Relaxed structures: P42/m La2Pd2O5(111) on Pnma GeSe(100)

1 cell of La2Pd2O5(111) on 4 of GeSe(100), with [01-1] along [021]; the film is strained by +3.2% and −3.2% in the plane and −0.1% along its normal. The learned potential PET-MAD placed the film on the substrate, for up to three pairs of terminations. DFT then relaxed up to 6 Å on each side of the interface, with the rest of the substrate held and the rest of the film rigid, and the same atoms of each slab alone.

The strained slab of P42/m La2Pd2O5(111) alone (28 La, 70 O and 28 Pd atoms), relaxed in r2SCAN+rVV10:
126
Lattice="7.5709 4.5711 0 -7.5709 4.5711 0 0 0 38.4" pbc="T T F"
O 4.927 3.144 6.832
La 3.352 4.969 7.169
O 1.285 6.488 7.225
La -0.57 8.65 7.224
O 5.515 5.756 7.396
Pd -0.279 5.367 7.749
O -5.598 4.871 7.875
Pd -3.619 4.593 8.146
O -1.699 4.148 8.366
O 2.684 3.112 8.557
Pd -2.923 7.172 8.741
O -0.89 6.877 8.884
Pd 1.27 1.713 9.087
O 3.357 5.818 9.258
La 1.695 7.514 9.55
O -0.148 0.327 9.565
La -1.991 2.005 9.603
O -3.688 3.998 10.079
O 0.384 3.1 10.351
La -1.206 5.141 10.71
La 2.639 4.13 10.787
O -3.127 6.764 10.761
O 1.044 5.845 11.061
Pd -4.557 5.418 11.229
O 5.191 4.934 11.486
Pd 7.221 4.557 11.619
O -5.96 4.066 11.838
O -1.722 3.106 12.12
Pd 0.259 2.641 12.336
O 2.292 2.272 12.473
Pd 4.434 6.323 12.755
O -1.12 5.894 12.899
La 4.869 3.036 13.213
O 3.028 4.948 13.222
La 1.113 6.586 13.31
O -0.45 8.651 13.6
O -4.042 3.127 13.974
La -5.612 5.189 14.26
O 0.05 2.26 14.353
La -1.791 4.169 14.364
O -3.375 5.883 14.677
Pd -1.351 0.881 14.823
O 0.784 4.933 15.103
Pd 2.817 4.571 15.24
O 4.806 4.097 15.454
O 1.408 7.684 15.729
Pd -4.173 2.64 15.944
O -2.14 2.272 16.081
Pd 0.002 6.323 16.363
O 2.019 1.323 16.507
La 0.437 3.036 16.821
O -1.404 4.948 16.83
La -3.319 6.586 16.919
O 2.689 4.08 17.208
O -0.903 7.698 17.582
La 5.097 5.189 17.868
La -6.223 4.169 17.972
O 3.189 6.831 17.961
O -0.236 1.312 18.285
Pd 1.788 5.452 18.431
O -3.648 4.933 18.711
Pd -1.615 4.571 18.848
O 0.375 4.097 19.062
O 4.547 3.113 19.337
Pd -1.034 7.212 19.552
O 0.999 6.843 19.689
Pd -4.43 6.323 19.971
O 5.158 5.894 20.115
La -3.995 3.035 20.429
O -5.836 4.948 20.438
La -0.18 2.014 20.526
O -1.743 4.08 20.816
O 2.236 3.127 21.19
La 0.665 5.189 21.476
La 4.487 4.169 21.58
O -1.243 6.831 21.569
O 2.903 5.883 21.893
Pd -2.644 5.452 22.039
O -0.509 0.362 22.319
Pd -6.047 4.571 22.456
O -4.057 4.097 22.67
O 0.115 3.113 22.945
Pd 2.105 2.64 23.16
O -3.433 6.843 23.297
Pd -1.291 1.752 23.579
O 0.726 5.894 23.723
O 4.874 4.948 24.046
La -0.856 7.607 24.037
La 2.959 6.586 24.134
O -6.175 4.08 24.424
O -2.196 3.127 24.798
La -3.767 5.189 25.084
O 1.896 2.26 25.177
La 0.055 4.169 25.188
O -1.529 5.883 25.501
Pd 0.495 0.881 25.647
O 2.63 4.933 25.927
Pd 4.663 4.571 26.064
O 6.652 4.097 26.278
O -4.264 3.14 26.55
Pd -2.304 2.653 26.776
O -0.284 2.269 26.905
Pd 1.903 6.366 27.153
O -3.695 5.935 27.323
La 2.295 3.077 27.614
O 0.483 5.007 27.619
La -1.442 6.628 27.714
O 4.547 4.11 28.041
O 1.048 7.772 28.309
La -0.665 0.625 28.816
O -2.503 2.314 28.811
La -4.36 4.274 28.863
O 1.551 1.4 29.131
Pd 3.66 5.504 29.296
O -1.725 4.902 29.503
Pd 0.297 4.604 29.636
O 2.262 4.101 29.835
O -0.94 7.633 30.043
Pd 0.979 7.181 30.271
O 2.971 6.921 30.51
Pd -2.396 6.434 30.652
O -0.591 1.474 30.991
La 1.576 2.24 31.234
La -2.056 3.17 31.177
O -3.957 5.306 31.156
O 0.035 4.077 31.55
